Relaxed structures: Rb2MgCl2Br2

In Rb2MgCl2Br2, every Mg atom was replaced by Ca, Cr or Zn. Each began in the structure of Rb2MgCl2Br2, and the atoms and the lattice relaxed within its symmetry.

Rb2MgCl2Br2 (I4/mmm), relaxed in PBEsol (VASP):
{"group": "I4/mmm", "cell": {"a": 4.995, "c": 16.848}, "sites": [["Br", "4e", 0, 0, 0.158], ["Cl", "4c", 0, 0.5, 0], ["Mg", "2a", 0, 0, 0], ["Rb", "4e", 0, 0, 0.3618]]}

Rb2MgCl2Br2 (I4/mmm), relaxed in optPBE-vdW (VASP):
{"group": "I4/mmm", "cell": {"a": 5.05, "c": 17.116}, "sites": [["Br", "4e", 0, 0, 0.1587], ["Cl", "4c", 0, 0.5, 0], ["Mg", "2a", 0, 0, 0], ["Rb", "4e", 0, 0, 0.3608]]}

Rb2MgCl2Br2 (I4/mmm), relaxed in LDA (SIESTA):
{"group": "I4/mmm", "cell": {"a": 4.927, "c": 16.454}, "sites": [["Br", "4e", 0, 0, 0.1608], ["Cl", "4c", 0, 0.5, 0], ["Mg", "2a", 0, 0, 0], ["Rb", "4e", 0, 0, 0.3626]]}

Rb2CaCl2Br2 (I4/mmm), relaxed in PBEsol (VASP):
{"group": "I4/mmm", "cell": {"a": 5.289, "c": 17.181}, "sites": [["Br", "4e", 0, 0, 0.1658], ["Ca", "2a", 0, 0, 0], ["Cl", "4c", 0, 0.5, 0], ["Rb", "4e", 0, 0, 0.3615]]}

Rb2CrCl2Br2 (I4/mmm), spin-polarized, relaxed in PBEsol (VASP):
{"group": "I4/mmm", "cell": {"a": 4.967, "c": 16.603}, "sites": [["Br", "4e", 0, 0, 0.1558], ["Cl", "4c", 0, 0.5, 0], ["Cr", "2a", 0, 0, 0], ["Rb", "4e", 0, 0, 0.3638]]}

Rb2CrCl2Br2 (I4/mmm), spin-polarized, relaxed in r2SCAN (VASP):
{"group": "I4/mmm", "cell": {"a": 5.043, "c": 16.769}, "sites": [["Br", "4e", 0, 0, 0.1564], ["Cl", "4c", 0, 0.5, 0], ["Cr", "2a", 0, 0, 0], ["Rb", "4e", 0, 0, 0.3639]]}

Rb2ZnCl2Br2 (I4/mmm), unstable to distortion according to a learned potential, relaxed in PBEsol (VASP):
{"group": "I4/mmm", "cell": {"a": 5.001, "c": 16.473}, "sites": [["Br", "4e", 0, 0, 0.1548], ["Cl", "4c", 0, 0.5, 0], ["Rb", "4e", 0, 0, 0.3648], ["Zn", "2a", 0, 0, 0]]}

Rb2ZnCl2Br2 (I4/mmm), unstable to distortion according to a learned potential, relaxed in optPBE-vdW (VASP):
{"group": "I4/mmm", "cell": {"a": 5.089, "c": 16.738}, "sites": [["Br", "4e", 0, 0, 0.1568], ["Cl", "4c", 0, 0.5, 0], ["Rb", "4e", 0, 0, 0.3642], ["Zn", "2a", 0, 0, 0]]}

Rb2ZnCl2Br2 (I4/mmm), unstable to distortion according to a learned potential, relaxed in LDA (SIESTA):
{"group": "I4/mmm", "cell": {"a": 4.913, "c": 16.15}, "sites": [["Br", "4e", 0, 0, 0.1584], ["Cl", "4c", 0, 0.5, 0], ["Rb", "4e", 0, 0, 0.3651], ["Zn", "2a", 0, 0, 0]]}

Rb2CrCl2Br2 (I4/mmm), held on the lattice of Rb2MgCl2Br2, spin-polarized, relaxed in PBEsol (VASP):
{"group": "I4/mmm", "cell": {"a": 4.996, "c": 16.847}, "sites": [["Br", "4e", 0, 0, 0.1539], ["Cl", "4c", 0, 0.5, 0], ["Cr", "2a", 0, 0, 0], ["Rb", "4e", 0, 0, 0.3648]]}

Rb2CrCl2Br2 (I4/mmm), held on the lattice of Rb2MgCl2Br2, spin-polarized, relaxed in r2SCAN (VASP):
{"group": "I4/mmm", "cell": {"a": 5.022, "c": 17.015}, "sites": [["Br", "4e", 0, 0, 0.1556], ["Cl", "4c", 0, 0.5, 0], ["Cr", "2a", 0, 0, 0], ["Rb", "4e", 0, 0, 0.3636]]}
